Relaxed structures: Pnma LaFeO3(100) on Fm-3m Li2S(110)

1 cell of LaFeO3(100) on 2 of Li2S(110), with [001] along [001]; the film is strained by +2.4% and +2.3% in the plane and −1.8% along its normal. The learned potential PET-MAD placed the film on the substrate, for up to three pairs of terminations. DFT then relaxed up to 6 Å on each side of the interface, with the rest of the substrate held and the rest of the film rigid, and the same atoms of each slab alone.

The interface (14 Fe, 14 La, 36 Li, 42 O and 18 S atoms), relaxed in r2SCAN+rVV10:
124
Lattice="0 5.6598 0 -8.0042 0 0 0 0 50.4" pbc="T T F"
S -8 0 7.299
S -3.998 0 7.299
Li -6.001 1.264 7.369
Li -1.999 1.264 7.369
Li -6.001 4.395 7.363
Li -1.998 4.395 7.363
S -6.002 2.831 9.228
S -2 2.831 9.228
Li -4.002 1.399 9.27
Li 0 1.399 9.27
Li -4.002 4.262 9.271
Li 0 4.262 9.271
S -8.003 0 11.277
S -4.001 0 11.277
Li -6.003 1.413 11.259
Li -2.001 1.413 11.259
Li -6.001 4.248 11.259
Li -1.999 4.248 11.259
Li -4.002 1.415 13.25
Li 0 1.415 13.25
S -6.003 2.83 13.25
S -2.001 2.83 13.25
Li -4.002 4.245 13.25
Li 0 4.245 13.25
S -4.002 0 15.251
S 0 0 15.251
Li -6.003 1.415 15.251
Li -2.001 1.415 15.251
Li -6.003 4.245 15.251
Li -2.001 4.245 15.251
Li -4.002 1.415 17.253
Li 0 1.415 17.253
S -6.003 2.83 17.253
S -2.001 2.83 17.253
Li -4.002 4.245 17.253
Li 0 4.245 17.253
S -4.003 0 19.24
S -0.001 0 19.25
Li -6.007 1.411 19.241
Li -1.999 1.411 19.241
Li -6.007 4.248 19.239
Li -1.999 4.248 19.239
Li -4.004 1.406 21.237
S -6.005 2.832 21.216
S -2.003 2.832 21.216
Li -4.004 4.243 21.227
Li -0.002 1.406 21.262
Li -0.002 4.246 21.251
S -4.005 0.014 23.245
Li -5.963 4.226 23.206
Li -2.049 4.226 23.207
S -0.003 0.019 23.276
Li -5.955 1.631 23.311
Li -2.055 1.631 23.311
O -5.908 3.081 24.744
O -2.108 3.081 24.744
La -0.005 4.256 25.807
La -4.01 4.449 25.933
Fe -5.944 1.712 26.055
Fe -2.076 1.712 26.054
O -4.009 1.338 26.238
O -0.008 1.911 26.269
O -6.188 5.548 26.809
O -1.826 5.55 26.812
O -5.792 2.9 27.547
O -2.232 2.899 27.548
La -0.012 1.79 28.603
Fe -5.985 4.587 28.576
Fe -2.032 4.585 28.571
O -4.005 4.93 28.571
O -0.009 4.237 28.689
La -4.015 1.748 28.768
O -6.286 0.524 29.738
O -1.741 0.512 29.755
O -2.292 3.327 30.167
O -5.705 3.358 30.159
La -0.013 4.599 31.208
O -4.041 1.349 31.264
Fe -6.008 1.741 31.337
Fe -2.007 1.742 31.338
O -7.979 2.129 31.408
La -4.001 4.545 31.467
O -6.309 0.121 32.511
O -1.723 0.152 32.504
O -5.725 2.983 32.891
O -2.311 2.951 32.884
La -8.002 1.712 33.932
O -3.977 4.958 33.987
O -0.039 4.18 34.128
Fe -6.009 4.571 34.06
Fe -2.006 4.571 34.059
La -4.016 1.771 34.19
O -6.295 0.496 35.229
O -1.701 0.529 35.237
O -2.292 3.327 35.613
O -5.705 3.358 35.605
O -4.041 1.349 36.71
La -0.013 4.599 36.654
Fe -6.008 1.741 36.783
Fe -2.007 1.742 36.783
O -7.979 2.129 36.853
La -4.001 4.545 36.913
O -1.723 0.152 37.95
O -6.309 0.121 37.957
O -5.706 2.991 38.324
O -2.299 2.996 38.315
La 0 1.74 39.327
O -0.014 4.169 39.526
Fe -6.031 4.555 39.505
Fe -1.987 4.561 39.509
O -4.001 4.92 39.525
La -4.008 1.821 39.645
O -6.31 0.524 40.527
O -1.698 0.528 40.527
O -5.756 3.33 41.154
O -2.262 3.324 41.166
O -4.02 1.47 42.026
Fe -6.11 1.593 42.093
Fe -1.897 1.598 42.092
La -0.005 4.646 42.127
O -0.001 2.175 42.194
La -4.011 4.804 42.31
O -6.12 0.022 43.14
O -1.902 0.033 43.137

The strained slab of Pnma LaFeO3(100) alone (14 Fe, 14 La and 42 O atoms), relaxed in r2SCAN+rVV10:
70
Lattice="0 5.6598 0 -8.0042 0 0 0 0 32" pbc="T T F"
O -5.903 3.496 6.919
O -2.12 3.501 6.92
O -4.008 1.327 7.812
La -0.008 4.367 7.756
Fe -5.913 1.89 7.908
Fe -2.109 1.894 7.908
La -4.012 4.542 7.932
O -0.014 2.006 8.006
O -6.264 0.109 8.884
O -1.753 0.107 8.895
O -5.706 2.92 9.502
O -2.321 2.92 9.504
La -0.013 1.667 10.403
O -0.009 4.166 10.538
Fe -6.002 4.587 10.535
Fe -2.018 4.586 10.529
O -4.008 4.975 10.507
La -4.016 1.733 10.73
O -6.329 0.492 11.713
O -1.7 0.481 11.729
O -2.291 3.325 12.108
O -5.704 3.356 12.1
La -0.013 4.597 13.149
O -4.041 1.347 13.205
Fe -6.008 1.738 13.278
Fe -2.007 1.74 13.278
O -7.979 2.126 13.349
La -4.001 4.543 13.408
O -1.722 0.149 14.445
O -6.309 0.119 14.452
O -2.31 2.949 14.825
O -5.724 2.981 14.832
La -8.002 1.71 15.873
O -3.977 4.956 15.928
Fe -6.009 4.568 16
Fe -2.006 4.569 16
La -4.015 1.769 16.13
O -0.039 4.178 16.069
O -6.295 0.493 17.17
O -1.701 0.527 17.178
O -5.704 3.356 17.546
O -2.291 3.325 17.554
La -0.013 4.597 18.595
O -4.041 1.347 18.651
Fe -6.008 1.738 18.724
Fe -2.007 1.74 18.724
O -7.979 2.126 18.794
La -4.001 4.543 18.853
O -6.309 0.119 19.898
O -1.722 0.149 19.89
O -5.706 2.989 20.265
O -2.298 2.994 20.256
La 0.001 1.738 21.268
Fe -6.031 4.553 21.446
O -0.014 4.167 21.467
Fe -1.987 4.558 21.45
O -4.001 4.918 21.466
La -4.008 1.819 21.586
O -6.31 0.522 22.468
O -1.698 0.526 22.468
O -5.756 3.328 23.095
O -2.262 3.322 23.107
O -4.019 1.468 23.967
Fe -6.11 1.591 24.034
Fe -1.896 1.596 24.033
O -0.001 2.173 24.135
La -0.005 4.644 24.068
La -4.011 4.802 24.251
O -6.119 0.02 25.081
O -1.901 0.031 25.078

The interface (14 Fe, 14 La, 36 Li, 42 O and 18 S atoms), relaxed in r2SCAN+rVV10:
124
Lattice="0 5.6598 0 -8.0042 0 0 0 0 50.4" pbc="T T F"
S -8 0 7.246
S -3.998 0 7.246
Li -6.001 1.264 7.316
Li -1.999 1.264 7.316
Li -6.001 4.395 7.31
Li -1.998 4.395 7.31
Li -4.002 1.399 9.218
Li 0 1.399 9.218
S -6.002 2.831 9.176
S -2 2.831 9.176
Li -4.002 4.262 9.219
Li 0 4.262 9.219
S -8.003 0 11.224
S -4.001 0 11.224
Li -6.003 1.413 11.207
Li -2.001 1.413 11.207
Li -6.001 4.248 11.206
Li -1.999 4.248 11.206
Li -4.002 1.415 13.198
Li 0 1.415 13.198
S -6.003 2.83 13.198
S -2.001 2.83 13.198
Li -4.002 4.245 13.198
Li 0 4.245 13.198
S -4.002 0 15.199
S 0 0 15.199
Li -6.003 1.415 15.199
Li -2.001 1.415 15.199
Li -6.003 4.245 15.199
Li -2.001 4.245 15.199
Li -4.002 1.415 17.2
Li 0 1.415 17.2
S -6.003 2.83 17.2
S -2.001 2.83 17.2
Li -4.002 4.245 17.2
Li 0 4.245 17.2
S -4.002 0.003 19.187
S 0 0.003 19.197
Li -6.006 1.414 19.189
Li -1.998 1.414 19.189
Li -6.005 4.252 19.185
Li -1.998 4.252 19.185
Li -4.002 1.413 21.183
Li 0 1.414 21.209
S -6.003 2.839 21.163
S -2.001 2.84 21.163
Li -4.001 4.251 21.174
Li 0.001 4.254 21.199
S -4.002 0.025 23.19
S 0.001 0.03 23.223
Li -5.958 4.237 23.152
Li -2.044 4.239 23.153
Li -5.952 1.643 23.258
Li -2.058 1.644 23.259
O -5.9 3.094 24.689
O -2.104 3.095 24.691
La -8 4.271 25.754
La -4.002 4.462 25.879
Fe -5.935 1.725 26
Fe -2.068 1.726 26
O -4.001 1.348 26.182
O -0.001 1.927 26.213
O -6.183 5.564 26.757
O -1.815 5.566 26.761
O -5.78 2.914 27.491
O -2.226 2.914 27.493
La -0.003 1.8 28.547
Fe -5.977 4.599 28.523
Fe -2.023 4.597 28.517
O -3.996 4.944 28.519
O 0 4.248 28.635
La -4.006 1.76 28.714
O -6.277 0.536 29.684
O -1.731 0.524 29.701
O -2.283 3.339 30.113
O -5.696 3.37 30.105
O -4.032 1.361 31.21
La -0.005 4.611 31.154
Fe -6 1.752 31.283
Fe -1.999 1.754 31.284
O -7.97 2.14 31.354
La -3.993 4.557 31.413
O -1.714 0.164 32.45
O -6.3 0.133 32.457
O -5.716 2.995 32.837
O -2.302 2.963 32.83
La -7.994 1.724 33.878
O -3.969 4.97 33.933
Fe -6.001 4.583 34.006
Fe -1.998 4.583 34.005
La -4.007 1.783 34.136
O -0.03 4.192 34.074
O -6.286 0.508 35.175
O -1.692 0.541 35.183
O -2.283 3.339 35.559
O -5.696 3.37 35.551
La -0.005 4.611 36.6
O -4.032 1.361 36.656
Fe -6 1.752 36.729
Fe -1.999 1.754 36.729
O -7.97 2.14 36.8
La -3.993 4.557 36.858
O -6.3 0.133 37.903
O -1.714 0.164 37.895
O -5.661 3.037 38.148
O -2.366 2.991 38.297
La -7.875 1.685 39.379
Fe -6.058 4.521 39.412
Fe -1.994 4.621 39.366
O -0.124 4.097 39.474
O -3.959 4.92 39.513
La -4.02 1.8 39.614
O -1.734 0.537 40.514
O -5.799 3.055 40.624
O -6.399 0.176 40.714
O -2.31 3.216 41.409
Fe -1.803 1.583 42.143
La -0.066 4.627 42.071
O -7.917 2.001 42.173
La -4.098 4.782 42.213
O -4.419 1.402 42.274
Fe -6.052 2.246 42.301
O -1.944 0.064 43.137
O -6.039 3.899 43.194

The strained slab of Pnma LaFeO3(100) alone (14 Fe, 14 La and 42 O atoms), relaxed in r2SCAN+rVV10:
70
Lattice="0 5.6598 0 -8.0042 0 0 0 0 32" pbc="T T F"
O -5.89 3.51 6.864
O -2.108 3.514 6.866
La -7.998 4.38 7.701
O -3.997 1.341 7.759
Fe -5.901 1.905 7.855
Fe -2.097 1.907 7.856
La -4 4.555 7.878
O -8.003 2.02 7.953
O -6.253 0.123 8.832
O -1.74 0.124 8.839
O -5.694 2.935 9.447
O -2.31 2.934 9.449
La 0 1.681 10.351
O -8.002 4.182 10.484
Fe -5.99 4.602 10.48
Fe -2.006 4.6 10.475
O -3.995 4.99 10.454
La -4.005 1.748 10.676
O -6.318 0.507 11.66
O -1.688 0.496 11.676
O -5.694 3.37 12.046
O -2.281 3.339 12.054
La -0.002 4.611 13.095
O -4.03 1.362 13.151
Fe -5.997 1.753 13.224
Fe -1.996 1.754 13.225
O -7.968 2.141 13.295
La -3.99 4.557 13.354
O -6.298 0.133 14.398
O -1.712 0.164 14.391
O -5.714 2.996 14.777
O -2.3 2.963 14.771
La -7.992 1.724 15.819
Fe -5.998 4.583 15.947
Fe -1.995 4.583 15.946
O -3.966 4.971 15.874
O -0.028 4.192 16.015
La -4.005 1.783 16.076
O -6.284 0.508 17.116
O -1.69 0.541 17.124
O -2.281 3.339 17.5
O -5.694 3.37 17.492
La -0.002 4.611 18.541
O -4.03 1.362 18.597
Fe -5.997 1.753 18.67
Fe -1.996 1.754 18.67
O -7.968 2.141 18.74
La -3.99 4.557 18.799
O -6.298 0.133 19.844
O -1.712 0.164 19.836
O -5.659 3.037 20.088
O -2.363 2.992 20.238
La -7.873 1.685 21.32
Fe -1.991 4.621 21.307
O -0.122 4.097 21.415
Fe -6.056 4.521 21.352
O -3.957 4.92 21.454
La -4.018 1.8 21.555
O -1.732 0.538 22.455
O -5.797 3.055 22.565
O -6.397 0.177 22.654
O -2.308 3.217 23.35
La -0.064 4.627 24.012
Fe -1.801 1.583 24.084
O -7.915 2.002 24.114
O -4.417 1.402 24.215
Fe -6.05 2.246 24.242
La -4.096 4.782 24.154
O -1.942 0.064 25.078
O -6.037 3.899 25.134
